Relaxed point defects in MgCd3O4 (Pm-3m)

Each is one defect in a periodic cell, named by the atoms that it adds and removes. Nearby atoms may have rearranged, and its site needn't be the most stable one. Unless it was free, the lattice is the bulk crystal's, which may come from another functional.

One O vacancy (Cd27Mg9O35, charge +1, atomic moments summing to 0.7 μB), relaxed in r2SCAN:
71
Lattice="0 -4.6239 -9.2478 -9.2478 0 4.6239 -4.6239 9.2478 0" pbc="T T T"
O -4.601 4.646 -6.976
O -4.629 -4.621 -6.926
Cd -4.619 -2.311 -6.936
O -2.304 -2.309 -6.93
O -4.63 -0.002 -6.935
Cd -2.313 0.009 -6.935
O -6.938 2.313 -6.936
Cd -4.625 2.313 -6.934
Cd -6.938 4.625 -6.935
O -9.226 -2.316 -4.602
Cd -6.938 -2.311 -4.62
O -4.652 -2.281 -4.602
Cd -2.314 -2.311 -4.624
O -11.535 -0.003 -4.619
Mg -9.254 -0.004 -4.63
O -6.968 -0.02 -4.604
Mg -4.621 0 -4.634
O -2.292 -0.005 -4.624
Cd -11.56 2.312 -4.632
O -9.249 2.338 -4.619
Cd -6.938 2.315 -4.624
O -4.625 2.298 -4.624
Cd -2.313 2.311 -4.624
O -11.539 4.65 -4.6
Mg -9.263 4.604 -4.63
O -6.914 4.631 -4.624
Mg -4.634 4.632 -4.592
Cd -9.244 -2.313 -2.31
Cd -4.631 -2.31 -2.313
O -9.224 -0.025 -2.3
Cd -6.938 -0.003 -2.313
O -4.65 -0.021 -2.317
Cd -2.313 0.001 -2.312
O -11.557 2.323 -2.313
Cd -9.25 2.312 -2.312
O -6.943 2.304 -2.312
Cd -4.627 2.314 -2.311
O -2.313 2.313 -2.312
Cd -11.562 4.63 -2.31
Cd -6.938 4.617 -2.312
O -4.62 4.628 -2.32
O -9.274 4.653 -2.318
O -6.946 6.935 -2.318
Cd -4.632 6.939 -2.31
Mg -9.262 0.01 0.004
O -6.933 -0.022 -0.025
Mg -4.628 0.015 0.003
O -2.315 0.001 -0.002
O -9.249 2.313 -0.005
Cd -6.938 2.313 0.008
O -4.629 2.29 -0.003
Cd -2.315 2.312 0.002
O -11.564 4.645 -0.022
Mg -9.236 4.617 0.006
O -6.955 4.629 -0.005
Mg -4.628 4.63 0.004
O -13.844 6.921 -0.023
Cd -11.56 6.937 -0.004
O -9.273 6.947 -0.024
Cd -6.938 6.938 -0.002
O -4.62 6.948 0.002
Mg -4.633 9.236 0.009
O -9.243 0 2.306
Cd -6.939 0.001 2.312
Cd -9.25 2.31 2.31
O -6.938 2.309 2.322
Cd -11.56 4.627 2.315
O -9.25 4.626 2.307
Cd -6.938 4.624 2.309
O -11.561 6.942 2.302
Cd -9.249 6.938 2.313

One Cd vacancy (Cd26Mg9O36, charge -2), relaxed in r2SCAN:
71
Lattice="0 -4.6239 -9.2478 -9.2478 0 4.6239 -4.6239 9.2478 0" pbc="T T T"
O -4.652 -0.021 -7.136
O -4.618 4.581 -7.088
Cd -4.675 -2.286 -6.987
Cd -2.318 -0.03 -6.951
O -4.657 -4.586 -6.921
O -2.435 -2.298 -6.942
Cd -7.002 0.005 -6.862
O -6.955 2.315 -6.928
Cd -4.627 2.312 -6.887
Cd -6.922 4.673 -6.949
Mg -4.6 5.133 -5.139
Mg -9.47 4.734 -4.842
O -9.279 -2.385 -4.679
Cd -2.257 -2.323 -4.682
O -6.517 4.652 -4.665
Cd -7 -2.299 -4.557
O -4.617 -2.323 -4.624
O -11.188 0.005 -4.619
O -7.316 -0.02 -4.602
O -2.267 -0.025 -4.62
O -4.649 1.847 -4.645
Cd -11.527 2.292 -4.618
Cd -6.922 2.315 -4.631
Cd -2.358 2.351 -4.643
O -9.199 2.775 -4.628
O -11.529 4.657 -4.629
Mg -9.261 -4.461 -4.533
Mg -4.398 -0.115 -4.47
Mg -9.263 -0.443 -4.19
O -4.583 -0.033 -2.365
Cd -9.239 2.333 -2.384
Cd -4.616 2.341 -2.371
Cd -6.86 4.61 -2.39
O -6.813 -2.318 -2.302
Cd -6.925 -0.047 -2.306
Cd -2.245 -0.001 -2.295
O -9.257 0.071 -2.26
O -11.554 2.314 -2.317
O -6.915 2.304 -2.332
O -2.326 2.312 -2.334
Cd -11.549 4.659 -2.322
Cd -9.201 6.9 -2.254
O -6.922 6.909 -2.322
Cd -4.604 6.913 -2.28
O -9.207 4.624 -2.045
O -4.588 4.592 -1.908
Mg -9.245 -0.136 -0.254
O -7.147 -0.002 -0.007
Mg -4.489 0.011 0.007
O -2.339 0.01 0.012
O -4.639 2.072 -0.042
O -9.269 2.31 -0.017
Cd -6.923 2.256 -0.021
Cd -2.326 2.335 0.026
Mg -9.012 4.414 -0.043
O -11.958 4.642 -0.036
O -6.934 4.599 0.01
O -4.618 6.829 0.044
Cd -11.527 6.941 -0.027
Cd -6.936 6.955 0.014
O -9.234 7.218 0.04
O -9.229 -2.18 0.067
Mg -4.838 4.754 0.059
O -9.291 4.635 1.907
Cd -7.009 -0.007 2.271
Cd -9.269 2.31 2.296
O -6.956 2.323 2.324
Cd -11.57 4.623 2.297
O -11.541 6.933 2.322
Cd -9.251 6.901 2.348
O -9.254 -0.02 2.612

One interstitial O atom (Cd27Mg9O37, charge -2), loosely relaxed in r2SCAN:
73
Lattice="0 -4.6239 -9.2478 -9.2478 0 4.6239 -4.6239 9.2478 0" pbc="T T T"
Cd -2.29 0.005 -6.964
Cd -4.621 -2.4 -6.926
O -2.301 -2.309 -6.936
O -4.668 -0.066 -6.912
O -6.942 2.263 -6.923
Cd -4.625 2.278 -6.888
Cd -6.87 4.615 -6.901
O -4.82 4.343 -6.154
O -9.461 -1.514 -4.912
Mg -4.836 -0.143 -4.806
O -10.963 4.483 -4.77
O -2.072 -0.036 -4.682
Cd -7.128 -2.436 -4.621
Cd -2.261 -2.315 -4.634
O -4.632 -2.213 -4.601
O -6.881 -0.054 -4.587
O -4.591 1.802 -4.553
O -9.137 2.079 -4.592
Cd -11.526 2.334 -4.62
Cd -2.362 2.307 -4.65
Cd -6.794 2.418 -4.633
O -7.258 4.669 -4.533
Mg -4.304 4.904 -4.446
Mg -8.9 0.16 -4.313
Mg -9.172 4.822 -4.324
O -8.647 -3.813 -3.828
O -4.573 4.608 -2.506
Cd -9.251 -2.349 -2.36
Cd -2.368 0.019 -2.44
O -2.323 2.312 -2.358
Cd -11.775 4.631 -2.42
Cd -4.624 -2.262 -2.301
O -6.886 -2.247 -2.256
O -9.197 0.01 -2.266
O -11.559 2.327 -2.318
O -6.926 2.323 -2.316
Cd -4.604 2.309 -2.32
Cd -9.25 2.365 -2.299
Cd -6.888 4.631 -2.28
O -6.909 6.946 -2.311
Cd -4.589 6.896 -2.303
Cd -6.859 0.02 -2.237
O -9.275 4.666 -2.201
O -4.602 0.003 -2.039
Mg -4.966 8.963 -0.328
O -2.308 -0.007 -0.059
Mg -9.475 4.685 -0.114
O -9.196 -2.285 0.004
Mg -9.23 0.017 -0.029
Mg -4.402 0.03 -0.012
O -9.265 2.302 -0.022
Cd -6.937 2.314 0.012
O -4.587 2.319 -0.002
Cd -2.251 2.369 -0.005
O -6.67 4.588 -0.025
O -11.535 4.654 -0.026
O -2.702 4.725 0.041
Cd -6.991 6.853 0.027
Cd -11.494 7.02 0.014
O -9.226 6.956 -0.026
O -4.684 6.994 0.004
O -7.14 0.049 0.056
Mg -4.659 4.548 0.173
O -9.23 4.713 1.848
O -4.526 -0.013 1.987
O -9.27 -0.01 2.31
Cd -6.88 -0.009 2.329
O -6.928 2.303 2.333
Cd -9.252 2.367 2.274
Cd -7.038 4.597 2.312
O -11.551 6.906 2.305
Cd -11.422 4.602 2.448
Cd -9.236 6.973 2.358

One interstitial O atom (Cd27Mg9O37, charge -1, atomic moments summing to 0.9 μB), loosely relaxed in r2SCAN:
73
Lattice="0 -4.6239 -9.2478 -9.2478 0 4.6239 -4.6239 9.2478 0" pbc="T T T"
Cd -2.288 -0.005 -6.97
Cd -4.611 -2.414 -6.9
O -2.29 -2.324 -6.937
O -4.662 -0.066 -6.899
O -6.918 2.286 -6.91
Cd -4.614 2.293 -6.9
Cd -6.878 4.612 -6.91
O -4.683 4.497 -6.387
O -9.5 -1.486 -4.92
Mg -4.769 -0.083 -4.793
O -2.1 -0.036 -4.685
Cd -6.95 -2.368 -4.613
Cd -2.281 -2.33 -4.62
O -4.605 -2.168 -4.596
O -6.87 -0.018 -4.576
O -4.583 1.898 -4.582
O -9.16 2.142 -4.578
Cd -11.543 2.302 -4.611
Cd -2.34 2.302 -4.641
Cd -6.808 2.389 -4.609
O -11.064 4.53 -4.648
O -7.219 4.641 -4.578
Mg -4.331 4.854 -4.526
Mg -9.169 4.631 -4.365
Mg -8.883 0.199 -4.295
O -8.831 -3.402 -4.138
O -4.578 4.583 -2.575
Cd -2.384 -0.005 -2.437
Cd -11.721 4.655 -2.44
Cd -9.243 -2.33 -2.285
O -6.906 -2.295 -2.267
Cd -4.611 -2.297 -2.299
O -9.192 0.012 -2.271
O -11.558 2.327 -2.318
Cd -9.25 2.347 -2.261
O -6.926 2.309 -2.304
Cd -4.607 2.303 -2.308
O -2.313 2.291 -2.334
Cd -6.875 4.612 -2.281
O -6.902 6.927 -2.301
Cd -4.594 6.853 -2.286
Cd -6.855 0.001 -2.209
O -9.241 4.641 -2.207
O -4.611 -0.007 -2.051
Mg -0.371 -0.25 -0.367
Mg -9.461 4.636 -0.088
Mg -9.237 -0.025 0.028
Mg -4.444 -0.01 0.008
O -2.339 -0.025 -0.047
Cd -6.94 2.295 0.022
O -4.609 2.289 0.022
Cd -2.285 2.338 0.004
O -9.262 2.353 -0.006
O -11.533 4.646 -0.02
O -6.648 4.586 -0.011
O -2.721 4.689 0.024
Cd -6.977 6.837 0.026
O -13.828 6.949 0.026
Cd -11.493 6.995 0.032
O -9.226 6.956 -0.015
O -4.661 7.093 0.019
O -7.146 0.019 0.068
Mg -4.662 4.451 0.22
O -9.229 4.694 1.896
O -4.567 -0.036 2.046
O -9.285 -0.027 2.27
Cd -9.24 2.338 2.284
O -6.932 2.292 2.345
Cd -7.022 4.597 2.311
O -11.55 6.915 2.338
Cd -9.23 6.94 2.346
Cd -6.901 -0.014 2.369
Cd -11.458 4.594 2.421

One interstitial Mg atom (Cd27Mg10O36, charge +2), loosely relaxed in r2SCAN:
73
Lattice="0 -4.6239 -9.2478 -9.2478 0 4.6239 -4.6239 9.2478 0" pbc="T T T"
Cd -2.328 0.059 -6.999
O -6.924 2.323 -6.97
Cd -4.62 2.327 -6.997
O -4.566 -4.606 -6.93
Cd -4.543 -2.286 -6.933
O -2.185 -2.302 -6.921
Cd -6.829 4.643 -6.924
O -4.606 -0.001 -6.767
O -4.569 4.57 -6.686
O -4.591 -2.603 -4.659
Cd -6.762 -2.25 -4.736
Mg -9.128 0.029 -4.702
O -6.888 0.038 -4.686
O -1.884 -0.038 -4.723
Mg -4.818 0.231 -4.709
O -9.271 2.492 -4.684
Cd -2.346 -2.306 -4.577
O -9.219 -2.005 -4.573
Cd -6.976 2.309 -4.633
O -4.606 2.332 -4.64
Cd -2.307 2.308 -4.613
Cd -11.545 2.372 -4.611
Mg -4.803 4.484 -4.648
Mg -8.962 4.589 -4.646
O -6.901 4.584 -4.612
O -12.253 4.693 -4.543
O -4.571 6.454 -4.544
Mg -8.669 -3.372 -3.355
O -4.638 -0.053 -2.727
O -9.227 0.217 -2.729
O -9.209 4.639 -2.546
O -7.177 -2.4 -2.412
Cd -2.403 -0.022 -2.411
Cd -4.618 6.816 -2.414
Cd -4.666 -2.322 -2.334
Cd -6.905 -0.01 -2.319
Cd -4.596 2.238 -2.292
O -11.556 2.32 -2.312
O -6.898 2.287 -2.307
O -2.277 2.271 -2.31
Cd -9.207 2.37 -2.304
Cd -6.94 4.601 -2.28
O -6.941 6.933 -2.301
Cd -11.394 4.538 -2.167
O -4.635 4.514 -2.236
Cd -9.35 -1.577 -1.637
Mg -4.846 8.714 -0.449
Mg -4.557 4.699 -0.153
O -7.364 -0.079 -0.056
O -4.708 6.76 -0.075
O -9.277 7.339 -0.062
O -2.164 -0.024 -0.02
O -4.564 2.059 0.017
Cd -6.854 2.217 -0.02
Cd -2.244 2.359 0.016
O -7.082 4.554 0.013
O -2.52 4.654 -0.033
Cd -7.052 6.841 -0.013
Cd -11.515 6.905 0.009
O -9.208 2.366 0.095
O -11.149 4.628 0.072
Mg -4.318 0.039 0.243
Mg -9.164 4.378 0.26
Mg -9.241 0.394 0.354
O -9.303 -0.047 2.286
Cd -6.913 -0.012 2.339
O -6.911 2.259 2.272
Cd -11.554 4.617 2.312
Cd -6.885 4.622 2.266
O -11.563 6.975 2.347
Cd -9.247 6.95 2.278
O -9.205 4.648 2.381
Cd -9.224 2.306 2.47

O in place of one Mg atom (Cd27Mg8O37, charge -2), loosely relaxed in r2SCAN:
72
Lattice="0 -4.6239 -9.2478 -9.2478 0 4.6239 -4.6239 9.2478 0" pbc="T T T"
Cd -4.594 -2.364 -6.995
O -4.598 -0.028 -6.953
O -6.914 2.32 -6.959
Cd -4.613 2.372 -7.002
O -2.265 -2.309 -6.939
Cd -2.247 0 -6.931
O -9.298 4.619 -6.827
Cd -6.861 4.616 -6.824
O -4.605 4.608 -6.524
Mg -4.618 -0.014 -4.788
Mg -9.337 0.055 -4.792
O -4.61 -2.259 -4.656
O -6.739 -0.007 -4.668
O -2.486 -0.032 -4.667
Mg -9.229 4.764 -4.707
Cd -6.963 -2.344 -4.643
Cd -2.268 -2.327 -4.636
O -9.207 -1.907 -4.631
O -11.512 0.018 -4.618
O -9.218 2.063 -4.626
O -4.598 2.134 -4.633
Cd -6.893 2.315 -4.631
Cd -2.304 2.272 -4.638
Cd -11.58 2.376 -4.634
O -11.205 4.623 -4.59
O -7.214 4.61 -4.579
Mg -4.406 4.742 -4.573
O -4.607 4.609 -2.582
Cd -9.225 -2.374 -2.39
Cd -6.924 -0.011 -2.398
Cd -2.276 -0.023 -2.415
Cd -11.582 4.614 -2.359
Cd -9.229 6.906 -2.351
O -6.93 -2.324 -2.325
O -11.557 2.308 -2.336
Cd -9.233 2.321 -2.342
O -6.917 2.293 -2.321
Cd -4.603 2.286 -2.313
O -2.293 2.287 -2.294
Cd -6.902 4.599 -2.296
O -6.924 6.896 -2.343
O -4.607 -0.033 -2.151
O -9.252 4.621 -2.189
Cd -4.628 6.991 -2.239
O -9.207 -0.003 -2.101
O -1.633 -0.239 -0.267
Mg -4.804 -0.202 -0.099
Mg -9.092 -0.074 -0.081
O -6.839 -0.009 -0.028
Cd -6.933 2.313 -0.008
Cd -2.229 2.341 -0.009
O -9.257 2.374 -0.014
O -4.638 2.598 -0.024
O -11.496 4.604 0.011
Mg -9.258 4.552 -0.016
O -7.144 4.597 0.01
O -4.583 6.503 -0.017
Cd -6.883 6.847 -0.016
O -13.83 6.92 -0.009
Cd -11.547 6.908 -0.001
O -9.246 6.963 0.001
Mg -4.453 4.568 0.176
O -2.932 0.243 0.323
O -9.199 -0.012 1.873
Cd -9.243 2.227 2.343
O -6.934 2.293 2.303
Cd -11.568 4.617 2.324
O -9.262 4.631 2.276
Cd -6.938 4.608 2.293
O -11.561 6.932 2.315
Cd -9.231 6.961 2.319
Cd -6.986 -0.009 2.381

O in place of one Mg atom (Cd27Mg8O37, charge -4), loosely relaxed in r2SCAN:
72
Lattice="0 -4.6239 -9.2478 -9.2478 0 4.6239 -4.6239 9.2478 0" pbc="T T T"
Cd -6.457 4.642 -7.239
Cd -4.619 -2.337 -7.059
O -2.303 -2.337 -6.978
Cd -2.302 -0.014 -6.991
O -6.953 2.266 -7.012
O -4.644 -0.076 -6.935
Cd -4.602 2.274 -6.948
O -5.095 3.998 -5.678
Mg -9.221 4.866 -5.002
O -9.35 -1.7 -4.789
Mg -4.83 -0.225 -4.759
Cd -2.281 -2.375 -4.675
O -4.693 -2.262 -4.71
O -2.144 -0.105 -4.706
O -6.926 -0.041 -4.68
Mg -8.956 0.16 -4.717
O -9.2 2.099 -4.676
Cd -2.378 2.272 -4.666
Cd -6.695 2.564 -4.732
O -11.071 4.532 -4.742
Cd -7.259 -2.592 -4.606
Cd -11.607 2.355 -4.633
O -4.528 1.663 -4.514
O -7.427 4.716 -4.439
Mg -4.303 4.959 -4.315
O -13.541 5.11 -3.449
Cd -9.227 -2.249 -2.4
Cd -6.893 0.028 -2.385
Cd -2.315 0.002 -2.362
Cd -4.617 2.247 -2.364
O -6.934 2.326 -2.391
O -2.313 2.312 -2.353
Cd -9.245 2.409 -2.411
Cd -11.707 4.613 -2.366
O -4.624 4.644 -2.368
Cd -9.25 6.864 -2.382
O -6.897 -2.257 -2.321
O -11.554 2.3 -2.337
Cd -7 4.643 -2.288
O -6.916 6.957 -2.328
O -4.631 -0.105 -2.194
O -9.202 0.043 -2.201
Cd -4.632 7.077 -2.195
O -9.385 4.637 -1.98
Mg -9.324 0.034 -0.095
O -2.669 0.032 -0.081
O -4.666 2.474 -0.089
Mg -4.623 4.57 -0.059
Mg -4.656 -0.101 -0.036
O -6.776 0.031 -0.033
O -9.287 2.284 -0.047
Cd -6.984 2.302 -0.044
Cd -2.253 2.286 -0.043
O -6.988 4.594 -0.034
O -2.552 4.639 0.004
Mg -9.303 4.666 0.033
O -4.672 6.577 0.01
O -13.804 6.945 -0.003
O -9.245 6.923 0.002
Cd -11.504 6.995 -0.037
Cd -6.913 6.984 -0.028
O -11.548 4.648 0.074
O -9.235 0.024 1.919
O -9.232 4.674 2.123
O -4.603 0.03 2.173
Cd -6.986 -0.004 2.288
Cd -9.266 2.285 2.288
O -6.958 2.29 2.305
Cd -6.937 4.603 2.264
O -11.576 6.931 2.289
Cd -9.21 7.002 2.311
Cd -11.486 4.62 2.412

O in place of one Mg atom (Cd27Mg8O37, charge -3, atomic moments summing to 0.9 μB), loosely relaxed in r2SCAN:
72
Lattice="0 -4.6239 -9.2478 -9.2478 0 4.6239 -4.6239 9.2478 0" pbc="T T T"
O -4.449 4.852 -7.862
Cd -4.616 -2.312 -7.053
Cd -6.799 4.621 -7.065
O -2.293 -2.331 -6.971
Cd -2.306 -0.003 -6.991
O -6.96 2.284 -6.996
Cd -4.613 2.307 -6.997
O -4.63 -0.05 -6.921
O -5.033 4.127 -5.837
Mg -9.255 4.847 -4.924
Cd -7.063 -2.411 -4.653
Cd -2.278 -2.362 -4.663
O -4.666 -2.241 -4.693
O -9.264 -1.844 -4.719
Mg -4.739 -0.148 -4.736
O -2.209 -0.078 -4.694
O -6.924 -0.013 -4.679
Mg -9.04 0.095 -4.687
O -9.224 2.081 -4.674
Cd -2.376 2.29 -4.668
Cd -6.748 2.488 -4.717
O -11.155 4.605 -4.706
Cd -11.598 2.359 -4.644
O -4.566 1.789 -4.543
O -7.393 4.679 -4.524
Mg -4.292 4.96 -4.341
Cd -9.243 -2.31 -2.399
Cd -6.915 0.022 -2.381
O -6.933 2.327 -2.39
Cd -4.612 2.257 -2.359
Cd -9.239 2.384 -2.404
Cd -11.62 4.62 -2.374
O -4.613 4.64 -2.395
Cd -9.245 6.885 -2.354
O -6.937 -2.3 -2.344
Cd -2.304 0.007 -2.342
O -11.558 2.32 -2.349
O -2.3 2.31 -2.348
Cd -6.98 4.637 -2.319
O -6.913 6.951 -2.339
O -4.636 -0.091 -2.244
O -9.217 0.018 -2.219
Cd -4.626 7.07 -2.21
O -9.331 4.641 -2.032
Mg -4.664 -0.081 -0.057
Mg -9.349 0.032 -0.106
O -2.676 0.021 -0.063
O -9.286 2.299 -0.055
Cd -6.974 2.314 -0.058
O -4.648 2.46 -0.084
Mg -4.595 4.554 -0.082
O -9.186 -2.296 -0.014
O -6.766 0.033 -0.041
Cd -2.235 2.254 -0.04
Mg -9.281 4.645 0.016
O -6.98 4.608 -0.039
O -2.464 4.609 -0.006
O -4.641 6.552 -0.014
O -9.244 6.925 0.001
Cd -11.508 7.003 -0.039
Cd -6.89 6.992 -0.025
O -11.531 4.658 0.05
O -9.239 0.023 1.908
O -9.23 4.639 2.15
O -4.603 0.032 2.227
Cd -6.99 0.006 2.289
Cd -9.253 2.277 2.292
O -6.942 2.3 2.276
Cd -6.926 4.621 2.257
O -11.573 6.943 2.291
Cd -9.234 6.97 2.305
Cd -11.492 4.618 2.387

O in place of one Cd atom (Cd26Mg9O37, charge -2), loosely relaxed in r2SCAN:
72
Lattice="0 -4.6239 -9.2478 -9.2478 0 4.6239 -4.6239 9.2478 0" pbc="T T T"
O -4.874 5.19 -7.465
O -4.661 -0.033 -7.072
Cd -7.008 4.697 -6.964
Cd -4.712 -2.334 -6.906
O -2.51 -2.269 -6.926
Cd -2.298 -0.041 -6.948
Cd -4.613 2.206 -6.937
O -6.93 2.375 -6.932
O -9.31 4.62 -6.668
O -4.368 4.353 -6.342
O -9.244 -2.097 -4.798
Mg -9.011 -4.584 -4.685
Cd -2.336 -2.263 -4.681
O -6.973 0.025 -4.66
O -4.66 -2.039 -4.614
Mg -9.114 -0.052 -4.583
O -1.88 0.014 -4.641
O -4.593 1.922 -4.626
Cd -11.579 2.262 -4.609
O -9.25 2.263 -4.637
Cd -6.898 2.379 -4.645
Mg -9.383 4.471 -4.641
O -11.53 4.623 -4.598
O -6.798 4.672 -4.634
Cd -7.025 -2.327 -4.548
Mg -4.877 -0.045 -4.53
Mg -4.726 4.946 -4.486
O -4.599 6.94 -4.516
O -9.21 4.621 -2.638
Cd -6.986 -0.054 -2.354
Cd -2.275 0.024 -2.351
O -9.233 0.065 -2.419
Cd -4.618 2.342 -2.381
O -4.638 4.647 -2.416
O -6.807 -2.319 -2.293
O -4.67 0.006 -2.322
O -11.534 2.289 -2.319
Cd -9.243 2.336 -2.298
O -6.925 2.31 -2.345
O -2.338 2.309 -2.312
Cd -6.962 4.643 -2.304
Cd -11.472 4.662 -2.26
Cd -9.2 6.915 -2.323
O -6.924 6.968 -2.333
Cd -4.623 6.995 -2.229
Mg -9.206 -0.401 -0.434
Mg -4.683 0.181 -0.25
O -4.7 2.276 -0.051
O -6.998 -0.012 -0.046
O -2.717 0.015 -0.043
Cd -11.549 2.288 -0.023
Cd -7.005 2.34 -0.031
O -9.219 2.72 -0.025
O -2.583 4.598 -0.013
O -6.72 4.681 -0.03
O -9.235 6.744 0.001
Cd -11.564 6.9 -0.04
Cd -6.917 7.01 0.007
Cd -2.195 2.265 0.086
Mg -4.645 4.405 0.063
O -11.444 4.618 0.088
O -4.62 7.229 0.054
Mg -9.376 4.696 0.231
Cd -9.274 2.313 2.226
Cd -6.964 0.005 2.269
O -6.962 2.31 2.297
Cd -6.947 4.642 2.27
O -9.234 4.693 2.335
O -11.564 6.952 2.318
Cd -9.251 6.989 2.298
Cd -11.57 4.619 2.368
O -9.233 0.053 2.583

O in place of one Cd atom (Cd26Mg9O37, charge -1, atomic moments summing to 0.9 μB), loosely relaxed in r2SCAN:
72
Lattice="0 -4.6239 -9.2478 -9.2478 0 4.6239 -4.6239 9.2478 0" pbc="T T T"
O -4.911 5.246 -7.436
O -4.647 -0.03 -7.063
Cd -7.088 4.696 -6.956
Cd -4.713 -2.326 -6.904
O -2.506 -2.303 -6.934
Cd -2.296 -0.055 -6.947
Cd -4.607 2.2 -6.946
O -6.912 2.395 -6.933
O -9.333 4.61 -6.649
O -4.366 4.455 -6.431
O -9.238 -2.18 -4.763
Mg -9.014 -4.531 -4.738
Cd -2.325 -2.29 -4.681
O -6.979 0.028 -4.664
O -1.904 0.001 -4.653
O -4.597 1.962 -4.655
Cd -6.986 -2.316 -4.564
O -4.645 -2.031 -4.617
Mg -9.123 -0.081 -4.56
Cd -11.596 2.262 -4.604
O -9.262 2.257 -4.635
Cd -2.297 2.271 -4.643
Cd -6.914 2.38 -4.635
Mg -9.426 4.444 -4.638
O -11.548 4.63 -4.586
O -6.709 4.658 -4.649
Mg -4.855 -0.029 -4.549
Mg -4.655 4.937 -4.448
O -9.185 4.617 -2.656
Cd -6.985 -0.065 -2.356
Cd -2.278 0.013 -2.354
O -9.237 0.055 -2.413
Cd -4.623 2.346 -2.394
O -4.627 4.653 -2.368
O -6.811 -2.343 -2.298
O -4.66 0.018 -2.333
O -11.551 2.315 -2.313
Cd -9.243 2.32 -2.297
O -6.926 2.307 -2.339
O -2.332 2.307 -2.309
Cd -11.4 4.645 -2.252
Cd -6.951 4.643 -2.309
Cd -9.194 6.923 -2.322
O -6.922 6.965 -2.327
Cd -4.626 7.002 -2.215
Mg -9.223 -0.414 -0.427
Mg -4.688 0.202 -0.262
O -6.956 0.001 -0.052
O -4.689 2.276 -0.054
O -2.708 0.015 -0.021
Cd -7.011 2.347 -0.029
O -9.238 2.729 -0.027
O -2.569 4.597 -0.001
O -6.703 4.679 -0.02
O -9.24 6.7 0.009
Cd -11.554 6.92 -0.039
Cd -6.923 6.999 0
Cd -2.223 2.274 0.073
Mg -4.641 4.382 0.053
O -11.543 4.614 0.072
O -13.835 6.933 0.118
O -4.63 7.313 0.076
Mg -9.404 4.688 0.246
Cd -9.265 2.312 2.233
Cd -6.972 0.005 2.258
O -6.963 2.311 2.294
Cd -6.946 4.643 2.269
O -11.563 6.948 2.323
Cd -9.253 6.966 2.303
Cd -11.571 4.621 2.376
O -9.246 4.665 2.351
O -9.234 0.06 2.534

Mg in place of one O atom (Cd27Mg10O35, charge +2), relaxed in r2SCAN:
72
Lattice="0 -4.6239 -9.2478 -9.2478 0 4.6239 -4.6239 9.2478 0" pbc="T T T"
Cd -4.656 -2.323 -6.97
O -2.413 -2.334 -6.94
O -4.661 -0.023 -6.931
Cd -2.345 -0.037 -6.926
O -6.947 2.323 -6.936
Cd -4.655 2.282 -6.92
Cd -6.975 4.606 -6.94
O -4.599 4.643 -6.932
Cd -6.959 -2.298 -4.879
O -9.226 -2.347 -4.607
O -4.683 -2.298 -4.587
Cd -2.31 -2.312 -4.63
O -11.531 -0.034 -4.602
Mg -9.249 -0.018 -4.608
O -6.967 -0.016 -4.609
Mg -4.654 -0.011 -4.639
O -2.293 -0.038 -4.62
Cd -11.549 2.275 -4.589
O -9.244 2.349 -4.59
O -4.626 2.273 -4.625
Cd -2.316 2.27 -4.601
Cd -6.936 2.355 -4.649
Mg -13.854 4.625 -4.6
Mg -9.291 4.639 -4.599
Mg -4.611 4.648 -4.617
O -11.565 4.662 -4.575
O -6.906 4.661 -4.631
Cd -9.494 -2.327 -2.327
Mg -6.899 -2.322 -2.3
O -9.209 -0.045 -2.325
O -4.656 -0.028 -2.3
Cd -2.273 0.021 -2.312
Cd -6.935 0.257 -2.335
O -11.57 2.202 -2.286
Cd -9.25 2.315 -2.312
Cd -4.599 2.339 -2.331
O -2.307 2.301 -2.316
O -6.931 2.418 -2.339
Cd -11.577 4.358 -2.296
O -4.587 4.643 -2.34
O -9.299 4.683 -2.333
Cd -6.901 4.655 -2.326
Cd -4.584 6.946 -2.277
Cd -8.966 6.955 -2.308
O -6.815 6.957 -2.313
O -6.923 -0.035 -0.053
O -9.188 -2.299 -0.042
Mg -9.234 -0.028 -0.017
Mg -4.664 0.007 -0.033
O -2.299 -0.003 -0.003
O -9.255 2.308 -0.038
Cd -6.951 2.348 -0.035
O -4.649 2.3 -0.033
Cd -2.341 2.292 -0.024
O -11.548 4.645 -0.024
Mg -9.252 4.647 -0.014
Mg -4.622 4.623 0.006
O -6.97 4.66 -0.029
O -9.282 6.947 -0.031
O -4.601 6.945 0.03
Cd -6.909 6.955 0.022
Cd -11.549 6.927 0.267
O -6.963 2.319 2.208
O -9.211 0.003 2.284
Cd -6.937 0.003 2.312
O -4.661 -0.001 2.326
Cd -9.273 2.313 2.27
Cd -11.543 4.595 2.341
O -9.251 4.626 2.312
Cd -6.957 4.651 2.278
Cd -9.225 6.938 2.35
O -11.531 6.932 2.422
